Relaxed crystal structures

MoPt3 (I4/mmm), relaxed in r2SCAN:
{"group": "I4/mmm", "cell": {"a": 3.891, "c": 8.02}, "sites": [["Mo", "2a", 0, 0, 0], ["Pt", "2b", 0, 0, 0.5], ["Pt", "4d", 0, 0.5, 0.25]]}

MoPt3 (C2/m), relaxed in r2SCAN:
{"group": "C2/m", "cell": {"a": 8.817, "b": 3.922, "c": 7.865, "beta": 116.73}, "sites": [["Mo", "4i", 0.1269, 0, 0.1916], ["Pt", "4i", 0.3724, 0, 0.5669], ["Pt", "4i", 0.6206, 0, 0.9391], ["Pt", "4i", 0.8734, 0, 0.3057]]}

MoPt3 (C2/m), relaxed in r2SCAN:
{"group": "C2/m", "cell": {"a": 8.815, "b": 3.932, "c": 11.09, "beta": 108.63}, "sites": [["Mo", "2a", 0, 0, 0], ["Mo", "4i", 0.0006, 0, 0.249], ["Pt", "2c", 0, 0, 0.5], ["Pt", "4i", 0.3374, 0, 0.0832], ["Pt", "4i", 0.3315, 0, 0.3308], ["Pt", "4i", 0.3425, 0, 0.5882], ["Pt", "4i", 0.3378, 0, 0.8338]]}

MoPt3 (C2/m), relaxed in r2SCAN:
{"group": "C2/m", "cell": {"a": 8.809, "b": 3.926, "c": 24.811, "beta": 98.17}, "sites": [["Mo", "2a", 0, 0, 0], ["Mo", "4i", 0.1414, 0, 0.1069], ["Mo", "4i", 0.2854, 0, 0.2147], ["Mo", "4i", 0.8535, 0, 0.3904], ["Pt", "2c", 0, 0, 0.5], ["Pt", "4i", 0.711, 0, 0.0361], ["Pt", "4i", 0.4314, 0, 0.0706], ["Pt", "4i", 0.8533, 0, 0.1424], ["Pt", "4i", 0.5755, 0, 0.1773], ["Pt", "4i", 0.0001, 0, 0.2475], ["Pt", "4i", 0.718, 0, 0.2845], ["Pt", "4i", 0.4238, 0, 0.3221], ["Pt", "4i", 0.1432, 0, 0.3587], ["Pt", "4i", 0.5695, 0, 0.4285], ["Pt", "4i", 0.2903, 0, 0.4622]]}

MoPt3 (C2/m), relaxed in r2SCAN:
{"group": "C2/m", "cell": {"a": 8.778, "b": 3.947, "c": 14.118, "beta": 96.81}, "sites": [["Mo", "4i", 0.9678, 0, 0.0953], ["Mo", "4i", 0.9068, 0, 0.281], ["Pt", "4i", 0.8391, 0, 0.4668], ["Pt", "4i", 0.7849, 0, 0.6616], ["Pt", "4i", 0.7166, 0, 0.8455], ["Pt", "4i", 0.6522, 0, 0.031], ["Pt", "4i", 0.5873, 0, 0.2175], ["Pt", "4i", 0.5234, 0, 0.4035]]}

MoPt3 (C2/m), relaxed in r2SCAN:
{"group": "C2/m", "cell": {"a": 8.797, "b": 3.93, "c": 28.294, "beta": 97.02}, "sites": [["Mo", "4i", 0.9681, 0, 0.0474], ["Mo", "4i", 0.9065, 0, 0.1396], ["Mo", "4i", 0.842, 0, 0.2353], ["Mo", "4i", 0.5961, 0, 0.6104], ["Pt", "4i", 0.6615, 0, 0.5175], ["Pt", "4i", 0.7832, 0, 0.3279], ["Pt", "4i", 0.7162, 0, 0.42], ["Pt", "4i", 0.5375, 0, 0.7044], ["Pt", "4i", 0.4755, 0, 0.7983], ["Pt", "4i", 0.4106, 0, 0.8915], ["Pt", "4i", 0.3472, 0, 0.985], ["Pt", "4i", 0.2836, 0, 0.0782], ["Pt", "4i", 0.2208, 0, 0.1713], ["Pt", "4i", 0.1519, 0, 0.2633], ["Pt", "4i", 0.0893, 0, 0.3608], ["Pt", "4i", 0.0232, 0, 0.4523]]}

MoPt3 (C2/m), relaxed in PBEsol:
{"group": "C2/m", "cell": {"a": 8.748, "b": 3.908, "c": 28.145, "beta": 97.05}, "sites": [["Mo", "4i", 0.9681, 0, 0.0474], ["Mo", "4i", 0.9066, 0, 0.1396], ["Mo", "4i", 0.8421, 0, 0.2351], ["Mo", "4i", 0.5956, 0, 0.6103], ["Pt", "4i", 0.6606, 0, 0.5173], ["Pt", "4i", 0.7834, 0, 0.3278], ["Pt", "4i", 0.7169, 0, 0.4201], ["Pt", "4i", 0.5367, 0, 0.7043], ["Pt", "4i", 0.4749, 0, 0.7982], ["Pt", "4i", 0.4103, 0, 0.8914], ["Pt", "4i", 0.3471, 0, 0.9849], ["Pt", "4i", 0.2837, 0, 0.0782], ["Pt", "4i", 0.2211, 0, 0.1714], ["Pt", "4i", 0.1525, 0, 0.2635], ["Pt", "4i", 0.0901, 0, 0.3607], ["Pt", "4i", 0.0242, 0, 0.4523]]}
